Relaxed crystal structures

PbPdTe (P213), relaxed in r2SCAN:
{"group": "P2_13", "cell": {"a": 6.7}, "sites": [["Pd", "4a", 0.2587, 0.2587, 0.2587], ["Pb", "4a", 0.6159, 0.6159, 0.6159], ["Te", "4a", 0.8821, 0.8821, 0.8821]]}

TlPdTe (P213), relaxed in r2SCAN:
{"group": "P2_13", "cell": {"a": 6.723}, "sites": [["Pd", "4a", 0.2657, 0.2657, 0.2657], ["Tl", "4a", 0.6187, 0.6187, 0.6187], ["Te", "4a", 0.8908, 0.8908, 0.8908]]}

BiNiTe (P213), relaxed in r2SCAN:
{"group": "P2_13", "cell": {"a": 6.468}, "sites": [["Ni", "4a", 0.2582, 0.2582, 0.2582], ["Bi", "4a", 0.6142, 0.6142, 0.6142], ["Te", "4a", 0.8808, 0.8808, 0.8808]]}
